Relaxed surfaces of ScGeSe3 (Cmc21)

Miller indices refer to the conventional cell with roughly a = 3.8 Å, b = 20.1 Å, c = 6.8 Å. A slab's termination, or an adsorbate's site, needn't be the most stable one. Unless it was free, the lattice is the bulk crystal's, which may come from another functional.

A (010) slab with O added as an adsorbate (4 Ge, 1 O, 4 Sc and 12 Se atoms), relaxed in RPBE with the first 12 atoms held:
21
Lattice="-7.5414 0 0 -3.7707 -6.7131 0 0 0 21.3723" pbc="T T F"
Se -7.541 -5.537 6.118
Se -3.771 -5.537 6.118
Se -5.656 -2.26 6.272
Se -1.885 -2.26 6.272
Ge -9.427 -6.707 7.363
Ge -5.656 -6.707 7.363
Sc -7.541 -3.371 7.82
Sc -3.771 -3.371 7.82
Se -9.427 -4.564 9.397
Se -5.656 -4.564 9.397
Se -7.541 -1.208 9.475
Se -3.771 -1.208 9.475
Ge -3.771 -4.458 11.031
Sc -5.482 -1.399 11.528
Sc -2.059 -1.399 11.528
O -3.771 -2.842 11.865
Ge -7.541 -4.353 12.027
Se -3.771 -6.262 12.565
Se -7.541 -6.664 13.041
Se -8.742 -2.85 13.777
Se -6.34 -2.85 13.777

A (010) slab with O added as an adsorbate (4 Ge, 1 O, 4 Sc and 12 Se atoms), relaxed in RPBE with the first 12 atoms held:
21
Lattice="-7.5414 0 0 -3.7707 -6.7131 0 0 0 21.3723" pbc="T T F"
Se -7.541 -5.537 6.118
Se -3.771 -5.537 6.118
Se -5.656 -2.26 6.272
Se -1.885 -2.26 6.272
Ge -9.427 -6.707 7.363
Ge -5.656 -6.707 7.363
Sc -7.541 -3.371 7.82
Sc -3.771 -3.371 7.82
Se -9.427 -4.564 9.397
Se -5.656 -4.564 9.397
Se -7.541 -1.208 9.475
Se -3.771 -1.208 9.475
Sc -5.702 -0.031 11.034
Sc -1.863 -0.047 11.209
Ge -4.111 -3.302 11.35
Ge -7.755 -3.543 11.457
Se -7.606 -5.692 12.635
Se -3.739 -5.431 12.566
Se -5.876 -2.209 12.717
O -1.606 -1.094 12.837
Se -2.182 -2.783 12.977

A (010) slab with O added as an adsorbate (4 Ge, 1 O, 4 Sc and 12 Se atoms), relaxed in RPBE with the first 12 atoms held:
21
Lattice="-7.5414 0 0 -3.7707 -6.7131 0 0 0 21.3723" pbc="T T F"
Se -7.541 -5.537 6.118
Se -3.771 -5.537 6.118
Se -5.656 -2.26 6.272
Se -1.885 -2.26 6.272
Ge -9.427 -6.707 7.363
Ge -5.656 -6.707 7.363
Sc -7.541 -3.371 7.82
Sc -3.771 -3.371 7.82
Se -9.427 -4.564 9.397
Se -5.656 -4.564 9.397
Se -7.541 -1.208 9.475
Se -3.771 -1.208 9.475
Sc -1.885 -0.098 10.915
Sc -9.427 -6.683 11.162
Ge -7.49 -3.269 11.515
Ge -3.822 -3.269 11.515
O -9.427 -5.546 12.698
Se -7.199 -5.518 12.796
Se -4.113 -5.518 12.796
Se -5.656 -2.134 12.819
Se -1.885 -2.148 12.752

A (010) slab (4 Ge, 4 Sc and 12 Se atoms), relaxed in RPBE with the first 12 atoms held:
20
Lattice="-7.5414 0 0 -3.7707 -6.7131 0 0 0 21.3723" pbc="T T F"
Se -7.541 -5.537 6.118
Se -3.771 -5.537 6.118
Se -5.656 -2.26 6.272
Se -1.885 -2.26 6.272
Ge -9.427 -6.707 7.363
Ge -5.656 -6.707 7.363
Sc -7.541 -3.371 7.82
Sc -3.771 -3.371 7.82
Se -9.427 -4.564 9.397
Se -5.656 -4.564 9.397
Se -7.541 -1.208 9.475
Se -3.771 -1.208 9.475
Ge -3.771 -3.579 11.12
Sc -5.7 -0.108 11.153
Sc -1.841 -0.108 11.153
Ge -7.541 -3.607 11.522
Se -3.771 -5.53 12.609
Se -7.541 -5.94 12.731
Se -6.322 -1.986 13.179
Se -1.219 -1.986 13.179

A (010) slab with CO added as an adsorbate (1 C, 4 Ge, 1 O, 4 Sc and 12 Se atoms), relaxed in RPBE with the first 12 atoms held:
22
Lattice="-7.5414 0 0 -3.7707 -6.7131 0 0 0 21.3723" pbc="T T F"
Se -7.541 -5.537 6.118
Se -3.771 -5.537 6.118
Se -5.656 -2.26 6.272
Se -1.885 -2.26 6.272
Ge -9.427 -6.707 7.363
Ge -5.656 -6.707 7.363
Sc -7.541 -3.371 7.82
Sc -3.771 -3.371 7.82
Se -9.427 -4.564 9.397
Se -5.656 -4.564 9.397
Se -7.541 -1.208 9.475
Se -3.771 -1.208 9.475
Sc -5.656 -0.014 11.056
Sc -1.887 -0.015 11.055
Ge -7.541 -3.344 11.515
Ge -3.771 -3.343 11.514
Se -7.541 -5.616 12.598
Se -3.773 -5.619 12.594
Se -5.656 -2.178 12.761
Se -1.885 -2.181 12.76
O -5.651 -0.026 16.841
C -6.79 -0.044 16.897

A (010) slab (4 Ge, 4 Sc and 12 Se atoms), relaxed in r2SCAN+D4:
20
Lattice="3.7707 0 0 0 6.7131 0 0 0 30.8301" pbc="T T F"
Se 0 1.15 7.451
Se 1.885 4.48 7.599
Ge 1.885 0.007 8.648
Sc 0 3.347 9.09
Se 1.885 2.145 10.611
Se 0 5.51 10.695
Sc 1.885 6.699 12.219
Ge 0 3.364 12.655
Se 0 1.126 13.71
Se 1.885 4.495 13.859
Se 1.885 1.139 16.971
Se 0 4.482 17.12
Ge 0 0.007 18.175
Sc 1.885 3.343 18.611
Se 0 2.153 20.136
Se 1.885 5.501 20.219
Sc 0 6.704 21.74
Ge 1.885 3.364 22.182
Se 1.885 1.123 23.231
Se 0 4.506 23.379
